Relaxed structures: Fm-3m Pt(111) on I4/mmm In(101)

13 cells of Pt(111) on 9 of In(101), with [13-4] along [010]; the film is strained by −0.5% and −1.1% in the plane and +1.3% along its normal. The learned potential PET-MAD placed the film on the substrate, for up to three pairs of terminations. DFT then relaxed up to 6 Å on each side of the interface, with the rest of the substrate held and the rest of the film rigid, and the same atoms of each slab alone.

The interface (In45Pt78), relaxed in r2SCAN+rVV10:
123
Lattice="9.921 0 0 4.9605 8.6457 0 0 0 38.4" pbc="T T F"
In 1.653 1.05 6.903
In 4.96 1.05 6.903
In 8.268 1.05 6.903
In 3.307 3.932 6.903
In 6.614 3.932 6.903
In 9.921 3.932 6.903
In 4.961 6.814 6.903
In 8.268 6.814 6.903
In 11.575 6.814 6.903
In 3.307 0.064 9.611
In 6.614 0.064 9.611
In 9.921 0.064 9.611
In 4.961 2.946 9.611
In 8.268 2.946 9.611
In 11.575 2.946 9.611
In 6.614 5.828 9.611
In 9.921 5.828 9.611
In 13.228 5.828 9.611
In 3.307 1.969 12.242
In 6.614 1.969 12.242
In 9.921 1.969 12.242
In 4.96 4.851 12.242
In 8.268 4.851 12.242
In 11.574 4.851 12.242
In 6.614 7.733 12.242
In 9.921 7.733 12.242
In 13.228 7.733 12.242
In 8.255 6.749 14.844
In 4.912 6.762 14.832
In 1.569 0.969 14.888
In 4.914 1.02 14.874
In 8.192 0.996 14.946
In 3.318 3.85 14.862
In 6.646 3.896 14.903
In 11.527 6.729 14.857
In 9.937 3.848 14.959
In 5.08 6.473 17.736
In 5.152 0.696 17.795
In 8.887 0.783 17.823
In 2.008 1.266 17.79
In 6.161 3.488 17.79
In 2.952 4.068 17.773
In 9.256 4.182 17.831
In 11.711 6.824 17.791
In 8.074 6.975 17.765
Pt 3.448 0.067 19.939
Pt 4.632 4.729 19.892
Pt 13.711 7.403 19.922
Pt 11.853 5.34 20.035
Pt 9.224 6.022 20.012
Pt 6.525 6.715 20.025
Pt 0.737 0.708 20.069
Pt 5.38 2.103 20.075
Pt 2.696 2.693 20.07
Pt 7.343 4.066 20.085
Pt 11.069 8.074 20.075
Pt 8.006 1.427 20.188
Pt 9.979 3.339 20.186
Pt 3.462 5.822 22.319
Pt 8.024 7.162 22.35
Pt 4.956 0.505 22.375
Pt 2.301 1.16 22.379
Pt 6.87 2.513 22.447
Pt 4.216 3.182 22.368
Pt 11.482 3.831 22.427
Pt 8.792 4.505 22.432
Pt 6.114 5.168 22.355
Pt 10.694 6.479 22.371
Pt 5.34 7.807 22.362
Pt 12.593 8.46 22.404
Pt 9.551 1.819 22.465
Pt 9.124 0.258 24.687
Pt 6.45 0.935 24.685
Pt 3.79 1.609 24.669
Pt 11.048 2.265 24.692
Pt 8.365 2.941 24.705
Pt 5.69 3.617 24.678
Pt 3.036 4.271 24.671
Pt 10.281 4.936 24.689
Pt 7.599 5.61 24.671
Pt 4.926 6.262 24.652
Pt 12.181 6.913 24.662
Pt 9.509 7.592 24.663
Pt 6.84 8.254 24.665
Pt 3.357 0.048 26.948
Pt 0.686 0.713 26.948
Pt 7.936 1.378 26.948
Pt 5.265 2.043 26.948
Pt 2.594 2.708 26.948
Pt 9.844 3.373 26.948
Pt 7.173 4.039 26.948
Pt 4.502 4.704 26.948
Pt 11.752 5.369 26.948
Pt 9.081 6.034 26.948
Pt 6.41 6.699 26.948
Pt 13.66 7.364 26.948
Pt 10.989 8.029 26.948
Pt 4.884 0.494 29.227
Pt 2.213 1.159 29.227
Pt 9.463 1.824 29.227
Pt 6.791 2.489 29.227
Pt 4.12 3.154 29.227
Pt 11.37 3.819 29.227
Pt 8.699 4.484 29.227
Pt 6.028 5.149 29.227
Pt 3.357 5.814 29.227
Pt 10.607 6.479 29.227
Pt 7.936 7.144 29.227
Pt 5.265 7.809 29.227
Pt 12.515 8.474 29.227
Pt 9.08 0.27 31.544
Pt 6.409 0.935 31.544
Pt 3.738 1.6 31.544
Pt 10.988 2.265 31.544
Pt 8.317 2.93 31.544
Pt 5.646 3.595 31.544
Pt 2.975 4.26 31.544
Pt 10.224 4.925 31.544
Pt 7.553 5.59 31.544
Pt 4.882 6.255 31.544
Pt 12.132 6.92 31.544
Pt 9.461 7.585 31.544
Pt 6.79 8.25 31.544

The strained slab of Fm-3m Pt(111) alone (Pt78), relaxed in r2SCAN+rVV10:
78
Lattice="9.921 0 0 4.9605 8.6457 0 0 0 25.6" pbc="T T F"
Pt 3.454 0.062 7.097
Pt 0.783 0.727 7.097
Pt 8.033 1.392 7.097
Pt 5.362 2.057 7.097
Pt 2.691 2.723 7.097
Pt 9.941 3.387 7.096
Pt 7.27 4.053 7.097
Pt 4.599 4.718 7.097
Pt 11.849 5.383 7.097
Pt 9.178 6.048 7.097
Pt 6.507 6.713 7.097
Pt 13.757 7.378 7.097
Pt 11.086 8.043 7.097
Pt 4.971 0.51 9.402
Pt 2.3 1.175 9.402
Pt 9.55 1.84 9.401
Pt 6.879 2.506 9.402
Pt 4.208 3.171 9.402
Pt 11.458 3.836 9.401
Pt 8.787 4.501 9.401
Pt 6.116 5.166 9.401
Pt 3.445 5.831 9.402
Pt 10.695 6.496 9.401
Pt 8.024 7.161 9.401
Pt 5.353 7.826 9.401
Pt 12.603 8.491 9.401
Pt 9.174 0.285 11.671
Pt 6.503 0.951 11.671
Pt 3.831 1.616 11.671
Pt 11.081 2.281 11.671
Pt 8.41 2.946 11.671
Pt 5.739 3.611 11.671
Pt 3.068 4.276 11.671
Pt 10.318 4.941 11.671
Pt 7.647 5.606 11.671
Pt 4.976 6.271 11.671
Pt 12.226 6.936 11.671
Pt 9.555 7.601 11.671
Pt 6.884 8.266 11.671
Pt 3.444 0.056 13.938
Pt 0.773 0.721 13.938
Pt 8.023 1.386 13.938
Pt 5.351 2.051 13.938
Pt 2.68 2.716 13.938
Pt 9.93 3.381 13.938
Pt 7.259 4.046 13.938
Pt 4.588 4.711 13.938
Pt 11.838 5.376 13.938
Pt 9.167 6.041 13.938
Pt 6.496 6.706 13.938
Pt 13.746 7.371 13.938
Pt 11.075 8.036 13.938
Pt 4.97 0.501 16.216
Pt 2.299 1.166 16.216
Pt 9.549 1.831 16.216
Pt 6.878 2.496 16.216
Pt 4.207 3.161 16.216
Pt 11.457 3.826 16.216
Pt 8.786 4.492 16.216
Pt 6.115 5.157 16.216
Pt 3.444 5.822 16.216
Pt 10.694 6.487 16.216
Pt 8.023 7.152 16.216
Pt 5.352 7.817 16.216
Pt 12.602 8.482 16.216
Pt 9.166 0.277 18.533
Pt 6.495 0.942 18.533
Pt 3.824 1.607 18.533
Pt 11.074 2.272 18.533
Pt 8.403 2.937 18.533
Pt 5.732 3.602 18.533
Pt 3.061 4.267 18.533
Pt 10.311 4.933 18.533
Pt 7.64 5.598 18.533
Pt 4.969 6.263 18.533
Pt 12.219 6.928 18.533
Pt 9.548 7.593 18.533
Pt 6.877 8.258 18.533
